Relaxed structures: Ta3Lu on amorphous Al2O3

The learned potential PET-MAD made the oxide and the electrode by melting and quenching. DFT then relaxed the atoms toward forces of 0.1 eV/Å.

A periodic stack of oxide and electrode (Al58Lu15O87Ta43), relaxed in r2SCAN:
203
Lattice="10.5 0 0 0 10.5 0 0 0 27.2081" pbc="T T T"
Al 7.019 4.329 0.147
O 9.94 10.089 0.219
O 7.478 8.436 0.361
Al 9.926 3.349 0.641
O 6.867 5.911 0.933
O 1.791 6.041 0.852
Al 0.143 6.398 0.99
O 9.045 1.873 1.264
O 1.205 3.173 1.292
O 4.315 1.487 1.357
Al 7.223 1.693 1.446
O 3.913 4.445 1.406
O 6.428 3.334 1.463
O 2.815 9.499 1.499
O 9.815 4.954 1.637
O 6.486 0.062 1.663
Al 9.859 0.38 1.82
Al 4.762 10.23 1.983
Al 4.8 3.08 2.105
Al 7.182 8.968 2.068
Al 2.7 5.477 2.203
O 0.185 7.804 2.182
O 0.889 0.932 2.42
O 5.411 8.517 2.387
Al 1.863 8.326 2.564
Al 6.921 5.977 2.726
O 8.752 9.834 2.878
O 3.029 7.091 2.958
O 7.819 7.503 2.959
Al 1.26 2.827 3.07
Al 2.354 0.354 3.272
O 7.4 1.802 3.265
Al 9.515 4.781 3.389
O 7.777 4.623 3.48
O 4.101 0.018 3.591
O 1.986 4.534 3.557
Al 9.449 7.908 3.57
O 5.455 5.972 3.689
Al 4.616 7.512 3.652
O 10.165 3.204 3.802
O 5.163 3.301 3.786
O 1.608 9.401 3.983
O 2.308 1.868 4.154
O 9.816 6.25 4.238
Al 6.979 3.235 4.277
Al 8.063 0.638 4.428
O 9.812 0.626 4.949
Al 4.69 4.558 5.03
O 4.724 8.433 5.178
O 9.95 8.453 5.223
Al 4.919 10.243 5.175
O 6.65 0.096 5.319
Al 9.923 2.346 5.393
Al 2.111 4.863 5.407
O 3.58 6.008 5.434
Al 0.515 9.873 5.417
O 8.12 2.385 5.529
O 3.339 3.628 5.85
O 6.247 4.088 5.819
Al 2.652 1.938 5.967
O 0.877 3.002 6.145
Al 9.941 6.802 6.073
O 4.306 1.064 6.197
O 0.847 5.706 6.297
O 1.587 0.367 6.455
Al 4.286 7.267 6.508
O 8.416 6.154 6.742
Lu 6.32 1.83 6.989
Al 6.98 5.121 7.121
O 5.586 6.331 7.26
O 3.487 8.297 7.625
Lu 0.299 4.227 7.894
Al 1.081 0.406 8.277
Ta 8.453 6.685 8.929
Ta 9.032 9.62 9.132
Ta 0.561 7.501 9.191
Ta 5.524 6.069 9.315
Ta 3.261 8.072 9.509
Ta 7.578 3.876 9.59
Ta 9.702 1.844 9.777
Lu 3.931 0.415 9.96
Ta 6.979 1.109 9.992
Ta 4.672 3.492 10.043
Ta 1.785 2.692 10.109
Ta 2.595 5.436 10.08
Ta 6.77 8.636 10.508
Ta 10.148 5.087 10.635
Ta 0.882 9.837 10.864
Ta 9.426 7.839 11.465
Ta 8.551 0.113 11.905
Lu 7.17 5.772 11.898
Ta 1.679 7.266 11.969
Ta 4.643 7.695 12.115
Ta 8.692 3.109 12.174
Ta 6.038 2.622 12.348
Ta 4.075 5.147 12.449
Ta 0.574 1.521 12.473
Ta 5.568 10.373 12.464
Ta 3.351 2.069 12.551
Lu 1.368 4.29 12.968
Ta 2.83 9.806 13.326
Ta 7.466 8.458 13.519
Lu 9.616 5.968 14.083
Lu 10.421 9.42 14.167
Ta 7.422 0.919 14.42
Ta 5.457 6.263 14.561
Ta 2.696 6.89 14.621
Ta 6.99 3.852 14.68
Ta 9.587 2.7 14.793
Ta 3.888 3.828 14.893
Ta 5.085 8.994 14.935
Ta 1.784 1.65 14.984
Ta 4.652 1.222 15.094
Ta 1.085 4.291 16.003
Ta 7.514 6.726 16.083
Lu 2.463 9.671 16.526
Lu 8.013 9.578 16.668
Ta 6.977 2.252 16.923
Ta 8.822 4.43 16.988
Ta 5.732 4.692 17.095
Ta 4.998 7.499 17.145
Ta 3.173 5.494 17.189
Ta 3.259 2.552 17.33
Lu 0.136 6.939 17.29
Lu 10.405 1.776 17.629
Lu 5.197 0.098 18.009
Al 0.99 4.39 18.644
Lu 7.364 6.618 18.994
O 0.329 2.928 19.711
Lu 5.037 3.315 20.033
Al 1.859 1.987 20.119
Lu 8.84 3.968 20.168
O 6.725 4.763 20.661
O 3.001 3.205 20.782
Al 2.403 5.007 20.95
O 9.31 7.781 20.871
O 8.563 2.06 21.011
O 3.784 8.699 21.011
O 6.841 9.876 20.987
O 6.392 7.45 21.165
O 1.636 6.738 21.345
Al 7.262 1.012 21.516
Al 7.894 8.476 21.491
Al 5.352 8.972 21.513
O 0.923 1.09 21.594
O 4.08 5.455 21.606
Al 5.789 5.84 21.667
O 5.781 1.888 21.835
O 9.838 5.171 21.805
Al 10.44 6.853 21.839
Al 2.786 7.839 22.114
Al 9.819 1.575 22.17
O 8.605 0.346 22.718
O 1.871 4.582 22.805
Al 1.79 0.307 22.942
O 1.734 9.037 22.877
O 3.29 1.014 23.145
Al 4.638 2.021 23.204
Al 0.171 4.421 23.167
O 7.921 8.311 23.239
O 5.439 9.082 23.264
O 10.087 2.78 23.409
O 6.2 5.875 23.422
Al 3.386 5.151 23.524
O 4.631 3.759 23.629
O 3.438 7.015 23.596
O 0.013 7.196 23.713
Al 6.517 7.554 24.074
Al 8.458 9.792 24.113
O 0.738 0.125 24.412
O 7.429 3.108 24.428
Al 6.148 4.319 24.374
Al 0.858 8.721 24.413
O 5.358 1.317 24.715
O 9.8 4.888 24.668
Al 5.322 9.883 24.879
Al 9.216 3.184 25.069
Al 9.38 6.554 25.054
O 7.084 10.139 25.113
O 9.6 8.964 25.174
Al 7.146 1.471 25.288
O 3.182 5.367 25.33
O 8.939 1.316 25.352
O 7.595 6.829 25.419
O 5.377 8.066 25.415
Al 3.607 7.156 25.454
O 2.236 8.456 25.742
Al 0.04 0.768 25.968
O 5.776 4.489 26.104
O 0.284 2.693 26.246
O 4.3 10.307 26.403
O 3.528 2.925 26.504
Al 4.734 1.568 26.673
O 1.724 0.727 26.773
O 8.581 3.848 26.752
Al 4.069 4.811 26.775
O 9.886 7.046 26.76
Al 9.07 8.66 26.844
O 6.513 1.719 26.899
Al 6.301 7.148 26.867
Al 2.68 9.77 26.909
Al 1.91 2.468 27.033
O 4.509 6.609 27.018

A periodic stack of oxide and electrode (Al58Lu15O87Ta43), relaxed in r2SCAN:
203
Lattice="10.5 0 0 0 10.5 0 0 0 28.0877" pbc="T T T"
Al 2.365 6.242 0.092
O 3.096 4.42 0.324
Al 0.037 0.809 0.378
O 5.855 3.629 0.525
O 8.622 4.354 0.508
O 3.665 1.602 0.59
O 1.358 10.123 0.639
Al 5.433 1.934 0.697
O 5.795 6.089 0.653
Al 3.156 10.373 0.696
Al 2.462 2.881 0.804
O 0.683 6.139 0.987
Al 5.145 7.778 1.015
Al 0.557 8.093 1.001
O 9.286 8.397 1.129
O 3.379 7.256 1.257
Al 6.991 4.931 1.474
O 4.506 9.643 1.548
Al 9.726 5.324 1.581
O 9.975 1.365 1.983
O 8.245 6.209 2.039
O 5.891 1.422 2.331
O 7.609 9.763 2.391
O 2.05 2.701 2.516
O 6.081 7.92 2.538
Al 8.024 7.901 2.59
O 1.128 8.129 2.701
Al 5.836 10.123 2.67
O 10.339 4.306 2.903
O 3.052 5.275 2.936
Al 2.564 6.918 2.864
Al 8.781 0.418 3.006
Al 0.32 2.597 2.961
O 6.94 4.233 3.156
Al 6.488 2.573 3.729
Al 3.091 3.763 3.665
O 7.938 1.554 3.963
Al 5.292 7.794 4.143
O 9.915 10.117 4.147
O 4.57 2.924 4.248
O 8.833 7.781 4.194
O 3.557 7.515 4.27
Al 0.093 8.359 4.261
O 5.315 9.648 4.327
Al 0.303 4.889 4.585
O 0.986 6.512 4.593
O 0.173 2.243 4.654
O 6.502 6.644 4.713
Al 7.363 4.953 4.882
O 1.884 3.993 4.982
O 9.2 4.799 5.336
Al 9.913 0.836 5.429
O 6.772 3.306 5.514
Al 2.317 7.266 5.558
O 1.317 8.739 5.561
Al 7.693 7.562 5.831
Al 1.527 2.5 5.995
Al 4.858 2.84 6.046
Al 5.251 10.084 6.092
O 0.947 0.798 6.423
O 5.758 1.261 6.54
O 6.497 8.844 6.468
O 8.727 1.01 6.716
O 3.209 2.37 6.681
O 7.484 5.839 6.71
O 9.001 8.281 6.793
O 4.863 4.411 6.907
O 3.646 9.777 6.867
Al 7.438 2.29 7.021
O 2.992 6.684 7.022
Al 1.645 9.731 7.027
Al 9.065 4.922 7.229
O 0.86 3.422 7.34
O 10.407 6.078 7.603
Lu 2.819 4.594 7.682
Al 6.29 4.963 7.874
Al 10.262 7.832 7.971
Lu 7.903 9.725 8.002
Lu 10.362 1.914 8.52
Lu 3.798 8.147 8.508
Lu 3.153 1.041 8.662
Ta 8.006 3.524 9.565
Lu 5.869 1.464 9.726
Lu 0.111 5.433 9.684
Ta 1.072 9.39 9.695
Ta 5.007 4.227 10.316
Lu 6.794 6.365 10.708
Ta 9.179 8.26 10.675
Ta 6.242 9.115 10.733
Ta 2.488 3.864 10.77
Ta 8.418 0.698 10.905
Ta 1.583 1.278 11.189
Ta 3.667 6.648 11.18
Ta 9.977 2.923 11.623
Ta 3.474 9.683 11.589
Ta 1.121 7.541 11.791
Ta 7.068 3.305 12.117
Ta 9.157 5.521 12.24
Ta 4.069 2.388 12.4
Ta 10.379 10.098 12.513
Ta 6.138 0.454 12.598
Ta 4.812 5.019 13.141
Ta 7.944 8.821 13.086
Lu 1.414 4.595 13.431
Ta 5.264 8.223 13.645
Ta 8.692 1.312 13.825
Ta 2.833 7.023 13.915
Ta 1.266 1.698 13.986
Ta 7.224 5.989 14.146
Ta 1.943 9.513 14.253
Ta 4.188 0.495 14.442
Ta 6.228 2.544 14.548
Ta 9.147 3.936 14.511
Lu 10.118 7.23 14.605
Ta 3.517 3.319 15.216
Ta 6.835 10.289 15.353
Ta 4.314 6.137 15.889
Lu 10.044 10.119 16.121
Ta 6.918 7.636 16.157
Ta 0.702 3.04 16.299
Ta 2.478 0.878 16.53
Ta 6.261 4.505 16.483
Ta 4.499 8.99 16.495
Ta 1.583 5.42 16.634
Ta 1.896 8.107 16.609
Ta 5.155 1.637 17.014
Lu 8.242 2.251 17.016
Lu 8.927 5.582 17.326
Ta 3.742 3.894 17.897
Ta 3.25 6.877 18.454
Ta 5.819 6.3 18.681
Ta 6.28 3.617 19.079
Lu 3.331 10.033 19.1
Lu 1.009 3.662 19.48
Al 4.19 4.521 20.337
O 2.972 7.983 20.265
O 1.672 10.131 20.359
O 5.938 7.208 20.91
O 0.313 2.246 21.015
O 5.642 3.494 21.093
O 0.176 4.835 21.069
O 9.425 10.113 21.085
Al 0.381 0.511 21.169
Al 4.237 7.34 21.331
O 3.778 5.66 21.719
Al 1.989 8.934 21.654
O 8.809 7.278 22.028
Al 10.243 6.207 22.054
Al 6.985 7.268 22.336
Al 8.867 9.104 22.301
Al 0.069 3.359 22.436
O 1.117 7.426 22.414
O 3.653 8.653 22.525
O 1.189 10.357 22.731
Al 5.772 2.933 22.757
Al 3.012 4.585 22.832
O 7.124 9.038 22.776
O 1.774 3.36 23.027
O 6.55 1.36 23.104
O 10.023 4.973 23.387
O 9.62 2.029 23.493
O 4.225 3.461 23.52
O 6.427 6.353 23.662
O 7.047 3.644 23.844
O 9.541 9.521 23.879
Al 6.616 10.283 23.913
O 3.58 0.793 23.97
Al 3.766 9.604 24.048
Al 1.768 7.223 24.084
Al 0.26 0.429 24.162
Al 7.98 2.137 24.205
Al 2.789 2.302 24.19
O 2.737 5.755 24.17
Al 6.719 5.114 24.804
O 2.626 8.521 24.913
O 1.21 1.695 25.016
Al 9.892 5.504 25.025
O 0.203 7.075 24.974
O 5.346 9.585 24.982
O 7.697 0.508 25.118
Al 9.832 8.632 25.366
Al 3.657 5 25.501
O 2.781 3.462 25.712
O 8.256 5.342 25.723
O 0.547 9.855 25.825
O 5.382 4.75 25.965
O 8.244 2.648 26.161
Al 1.164 2.949 26.221
O 0.002 4.3 26.226
O 8.59 8.277 26.434
Al 2.009 9.096 26.494
Al 7.742 1.104 26.758
O 3.542 6.132 26.842
Al 5.331 9.814 26.776
Al 8.804 4.109 26.89
O 3.561 9.784 27.127
O 6.073 0.903 27.402
O 1.474 7.806 27.549
O 8.892 0.255 27.811
Al 4.822 4.944 27.784
O 1.015 2.29 27.904
O 6.29 8.738 27.874
Al 8.179 8.969 27.923

A periodic stack of oxide and electrode (Al58Lu15O87Ta43), relaxed in r2SCAN:
203
Lattice="10.5 0 0 0 10.5 0 0 0 27.3297" pbc="T T T"
O 5.293 2.608 0.143
O 4.39 5.45 0.051
O 0.064 7.576 0.227
O 6.36 0.006 0.288
Al 6.125 8.797 0.319
O 7.368 4.408 0.382
Al 5.663 4.316 0.517
O 1.006 1.833 0.624
O 7.88 8.341 0.72
Al 1.119 3.591 0.862
Al 2.816 5.584 0.887
Al 6.192 1.442 1.179
O 4.632 8.584 1.283
O 1.682 9.484 1.411
Al 8.366 3.705 1.574
O 2.701 3.899 1.664
O 10.131 4.127 1.706
O 7.87 1.972 1.841
Al 1.38 0.659 1.988
Al 0.833 7.969 1.99
O 1.86 6.466 2.103
O 5.358 4.316 2.312
Al 8.064 8.042 2.462
O 9.644 7.23 2.586
O 5.212 1.634 2.655
Al 3.919 3.044 2.678
O 6.507 7.167 2.721
O 2.774 1.288 2.849
Al 9.837 5.484 2.937
Al 4.894 8.023 2.921
O 10.391 0.75 3.007
O 8.15 4.834 2.993
Al 8.582 0.858 3.063
Al 6.462 5.407 3.19
O 7.987 9.66 3.245
Al 4.202 0.551 3.633
O 4.001 6.735 3.708
O 1.368 8.191 3.839
Al 2.176 6.555 3.891
O 4.753 9.404 4.055
O 0.571 5.472 4.197
O 3.535 3.573 4.338
O 8.524 1.472 4.736
Al 10.481 0.971 4.853
O 6.19 5.474 4.899
O 0.466 2.714 5.015
Al 8.107 9.322 5.096
O 7.97 7.623 5.154
O 4.257 1.204 5.251
O 9.765 9.833 5.324
Al 1.984 3.861 5.372
O 2.601 5.701 5.441
Al 4.481 6.067 5.421
Al 0.787 8.925 5.371
O 1.536 0.112 5.48
Al 4.47 2.951 5.784
O 9.086 5.202 5.865
Al 7.525 6.144 5.92
Al 5.161 9.263 5.928
O 6.772 10.203 5.904
Al 0.282 5.984 5.961
Al 9.784 3.561 6.079
O 6.178 2.819 6.295
O 5.052 7.53 6.254
Al 2.906 0.772 6.404
Al 7.423 1.481 6.369
O 0.615 7.576 6.417
O 2.78 2.636 6.588
O 4.529 4.709 6.702
O 0.771 4.417 6.764
O 3.87 9.894 6.988
O 8.848 2.501 7.061
O 7.116 5.662 7.608
Al 5.99 4.16 7.724
Lu 1.722 3.176 8.491
Ta 3.64 5.898 8.469
Ta 8.632 2.001 9.101
Ta 6.156 7.109 9.089
Lu 3.929 9.646 9.134
Lu 8.716 5.178 9.337
Ta 7.366 10.059 9.318
Ta 6.018 1.913 9.499
Lu 0.333 0.004 9.942
Ta 4.871 4.35 10.188
Ta 1.106 7.461 10.404
Ta 8.606 8.073 10.658
Ta 1.914 4.867 10.902
Ta 3.87 6.961 10.972
Ta 10.262 2.922 11.105
Ta 2.783 2.206 11.244
Ta 5.888 8.928 11.371
Ta 6.712 6.14 11.596
Ta 7.445 3.361 11.682
Ta 8.373 0.577 11.829
Ta 5.319 1.136 11.848
Ta 2.839 9.535 12.062
Ta 9.663 5.731 12.191
Ta 10.44 8.861 12.534
Ta 0.707 0.984 12.959
Lu 4.325 4.357 13.106
Ta 1.84 6.68 13.075
Ta 1.412 3.832 13.562
Ta 4.661 7.315 13.768
Lu 7.626 8.241 13.781
Ta 3.262 1.467 13.909
Ta 9.328 3.058 14.046
Ta 7.38 5.172 14.04
Ta 5.067 9.992 14.042
Ta 9.066 0.187 14.7
Lu 6.426 2.237 14.754
Lu 1.927 9.144 14.998
Lu 10.145 6.674 15.201
Ta 2.83 6.196 15.664
Ta 5.366 5.292 15.931
Lu 1.041 1.292 16.173
Ta 3.469 3.332 16.233
Ta 0.707 4.143 16.438
Ta 4.609 8.385 16.425
Ta 4.172 0.636 16.488
Ta 8.241 4.485 16.526
Ta 6.789 10.246 16.587
Ta 7.229 7.24 16.663
Ta 8.796 1.854 16.83
Ta 9.247 9.214 16.93
Lu 6.069 2.729 18.043
Ta 9.684 6.683 18.194
Ta 1.743 5.705 18.278
Lu 1.486 8.839 18.523
Lu 4.644 6.478 18.704
Lu 2.223 2.584 18.877
Ta 9.769 3.956 18.895
Al 7.319 5.515 18.946
Lu 7.449 8.774 19.438
O 6.001 2.56 20.199
O 8.913 3.325 20.452
O 2.303 5.408 20.502
O 4.301 7.697 20.51
Al 5.111 4.103 20.591
O 0.969 2.963 20.687
Al 2.558 7.159 20.747
O 1.657 8.705 20.734
O 6.115 10 20.714
Al 6.579 1.182 21.103
O 3.585 3.088 21.106
Al 9.217 6.854 21.203
O 3.451 10.487 21.245
O 0.182 0.402 21.325
Al 9.886 2.096 21.255
O 8.65 8.586 21.262
Al 4.682 9.204 21.335
O 8.267 1.012 21.495
Al 2.1 4.035 21.547
Al 9.214 10.081 21.928
Al 1.722 10.163 21.872
Al 3.763 1.552 22.005
O 5.111 5.2 22.111
O 5.465 1.5 22.512
O 10.493 6.782 22.503
O 8.263 6.027 22.57
O 2.768 6.941 22.561
O 2.254 1.303 22.887
Al 6.742 5.247 22.87
O 10.04 2.58 22.975
O 4.716 8.677 23.071
Al 4.419 6.676 23.183
O 7.103 3.591 23.312
Al 1.324 7.524 23.342
O 2.107 3.91 23.378
O 1.285 9.284 23.432
Al 1.135 2.376 23.739
O 9.316 10.089 23.671
O 6.093 6.535 23.935
Al 8.694 3.13 24.003
Al 9.558 6.126 24.013
Al 6.056 2.233 24.055
Al 5.015 9.625 24.575
O 7.718 1.682 24.713
Al 3.327 4.134 24.737
O 9.418 4.531 24.693
O 3.726 5.911 24.789
O 0.704 6.813 24.846
O 6.789 9.286 24.786
Al 0.281 10.07 24.812
O 5.053 0.842 24.919
O 4.878 3.304 24.861
Al 8.124 10.466 24.922
Al 6.967 7.516 25.044
O 0.547 1.377 25.061
O 8.655 7.224 25.326
O 2.659 2.741 25.779
O 4.08 8.766 25.798
Al 4.285 1.891 26.15
O 9.318 9.824 26.078
O 1.487 9.855 26.107
Al 4.261 6.925 26.235
Al 1.73 1.188 26.406
Al 1.099 6.623 26.506
O 6.008 7.377 26.513
Al 9.134 8.231 26.791
O 3.337 0.634 27.086
O 1.443 4.993 27.114
O 2.666 7.266 27.09
Al 2.87 9.312 27.136

A periodic stack of oxide and electrode (Al58Lu15O87Ta43), relaxed in r2SCAN:
203
Lattice="10.5 0 0 0 10.5 0 0 0 27.2104" pbc="T T T"
Al 1.065 8.573 0.063
Al 3.213 1.622 0.171
O 4.14 3.164 0.211
O 5.192 7.903 0.311
Al 8.898 5.652 0.415
O 4.639 0.368 0.481
Al 1.593 5.929 0.493
O 7.434 9.879 0.478
O 8.39 3.913 0.576
Al 4.008 9.226 0.622
Al 5.754 3.6 0.751
O 7.774 6.745 1.009
Al 6.245 0.522 1.147
O 9.389 1.009 1.076
O 6.75 2.21 1.212
O 10.456 5.515 1.167
Al 9.324 9.763 1.222
O 1.869 7.464 1.34
O 0.701 9.804 1.392
Al 6.17 6.918 1.481
Al 0.763 1.174 1.582
O 5.398 5.193 1.593
Al 8.681 2.492 1.655
O 2.595 1.561 1.969
O 2.152 4.884 2.047
O 0.014 2.868 2.198
O 3.674 9.198 2.374
Al 3.831 4.971 2.499
Al 0.501 4.505 2.575
Al 2.598 7.87 2.827
O 5.933 0.365 2.935
O 9.108 9.037 2.881
O 6.327 7.842 3.034
O 3.841 6.624 3.187
O 8.386 2.265 3.405
O 0.383 0.736 3.515
O 4.251 3.537 3.493
Al 2.993 2.11 3.583
Al 4.532 10.004 3.708
Al 7.701 8.709 3.932
Al 0.083 9.54 3.852
Al 7.009 1.379 4.011
Al 10.293 2.387 4.084
O 10.13 4.416 4.149
O 1.412 8.306 4.058
Al 5.167 7.166 4.244
O 1.709 2.988 4.424
O 3.642 0.761 4.538
O 7.662 10.4 4.729
O 5.792 5.626 4.937
O 4.634 8.706 4.93
Al 5.178 3.885 5.023
O 7.8 7.575 5.244
O 6.226 2.405 5.259
O 2.387 5.878 5.446
Al 1.467 7.324 5.598
O 9.891 9.386 5.577
Al 2.172 4.163 5.729
O 9.845 1.822 5.801
Al 9.825 5.004 5.811
O 10.338 6.712 5.877
Al 8.913 0.318 5.988
O 3.863 3.778 6.186
Al 7.026 6.248 6.298
O 8.238 4.99 6.493
Al 9.246 7.898 6.649
O 0.638 4.074 6.741
Lu 3.363 10.472 6.684
O 2.174 8.416 6.816
Al 6.243 1.561 7.019
O 1.918 1.493 7.157
O 7.783 0.543 7.307
Al 0.268 2.298 7.35
O 5.7 5.878 7.568
O 7.788 7.414 7.631
Lu 3.89 7.238 7.928
Lu 4.514 4.106 8.231
Al 1.13 8.582 8.445
Lu 6.928 9.234 8.606
Ta 2.431 1.792 9.138
Lu 7.462 5.639 9.14
Lu 0.968 4.662 9.293
Ta 5.208 1.543 9.407
Ta 7.962 1.817 9.441
Ta 3.925 9.684 9.732
Ta 10.408 1.906 10.149
Ta 10.173 7.112 10.229
Ta 2.361 7.252 10.718
Ta 1.466 10.033 10.816
Ta 9.334 9.863 10.861
Ta 5.116 7.627 10.954
Ta 3.621 4.61 11.112
Ta 6.296 3.06 11.44
Ta 6.5 10.404 11.39
Ta 7.886 7.677 11.456
Ta 9.128 4.45 11.558
Lu 3.744 1.505 11.916
Ta 1.343 2.855 12.2
Ta 6.347 5.581 12.338
Ta 8.589 1.683 12.462
Ta 0.403 8.109 12.669
Ta 1.248 5.399 12.895
Ta 3.741 6.647 13.346
Lu 3.254 9.53 13.326
Ta 0.461 0.416 13.483
Ta 4.356 3.882 13.643
Ta 6.052 8.191 13.621
Ta 8.386 9.593 13.577
Ta 7.328 3.621 14.073
Lu 8.776 6.416 14.24
Lu 5.866 0.875 14.348
Ta 10.128 3.376 14.273
Ta 1.607 7.641 15.056
Ta 2.361 2.487 15.16
Ta 5.908 5.856 15.288
Ta 8.892 1.091 15.418
Ta 3.139 5.383 15.856
Ta 4.197 8.137 15.946
Ta 9.819 8.937 15.889
Ta 0.416 5.313 16.04
Ta 6.968 8.833 16.223
Ta 1.673 10.358 16.226
Ta 4.927 3.133 16.393
Ta 0.366 2.553 16.984
Lu 8.046 3.978 16.981
Ta 4.483 0.327 17.1
Ta 6.94 1.085 17.195
Al 8.599 6.847 17.328
Lu 1.518 7.573 18.104
Ta 2.549 4.099 18.153
Lu 5.202 6.08 18.201
Ta 2.411 1.426 18.421
O 8.795 5.485 18.564
Lu 9.84 10.329 18.6
Al 10.275 4.562 18.93
Lu 5.132 2.641 19.385
O 1.201 5.71 19.503
O 0.345 8.742 19.613
O 4.123 4.674 19.665
O 8.689 0.692 20.355
O 10.121 3.429 20.427
Al 1.391 2.937 20.468
O 1.543 1.186 20.687
O 6.004 6.079 20.841
Al 8.758 2.389 20.925
O 7.345 3.436 20.883
O 7.813 8.36 20.998
Al 4.426 5.324 21.244
Al 1.699 5.867 21.174
Al 0.638 8.715 21.31
Al 8.339 9.891 21.523
O 3.287 6.596 21.637
O 2.297 9.246 21.561
Al 2.858 0.588 21.736
O 1.813 4.203 21.79
Al 6.627 7.465 21.8
Al 6.848 4.778 21.85
O 0.627 7.01 21.968
O 5.214 4.122 22.341
O 9.957 9.598 22.334
Al 3.471 8.288 22.528
O 5.295 8.373 22.518
O 8.929 2.092 22.718
O 3.129 2.188 22.669
O 7.188 10.372 22.777
O 7.287 6.166 22.988
O 3.764 10.256 23.145
Al 4.668 2.686 23.404
Al 5.528 10.056 23.441
Al 2.214 3.717 23.52
O 9.607 4.979 23.549
Al 0.276 6.297 23.564
Al 7.743 1.243 23.897
O 5.919 1.553 23.924
Al 9.681 3.254 23.853
O 1.782 5.495 24.039
Al 10.041 9.454 24.108
O 9.72 7.622 24.21
O 2.782 8.081 24.179
O 0.845 2.751 24.315
O 3.744 3.71 24.529
Al 8.275 6.548 24.459
O 0.994 10.253 24.722
Al 3.132 9.79 24.949
O 8.619 10.314 24.883
O 8.377 2.696 25.001
O 5.046 9.356 25.089
Al 2.622 6.581 25.238
O 4.528 6.328 25.291
Al 1.388 1.365 25.382
O 7.243 7.796 25.379
O 3.132 1.049 25.543
Al 5.475 7.745 25.696
O 8.558 5.476 25.858
Al 4.273 4.542 25.989
Al 7.79 3.898 26.091
O 1.153 7.054 26.248
Al 8.113 9.163 26.185
O 6.084 4.17 26.285
O 2.799 5.287 26.621
O 2.705 9.184 26.677
O 9.669 8.77 26.953
O 1.33 1.698 27.101
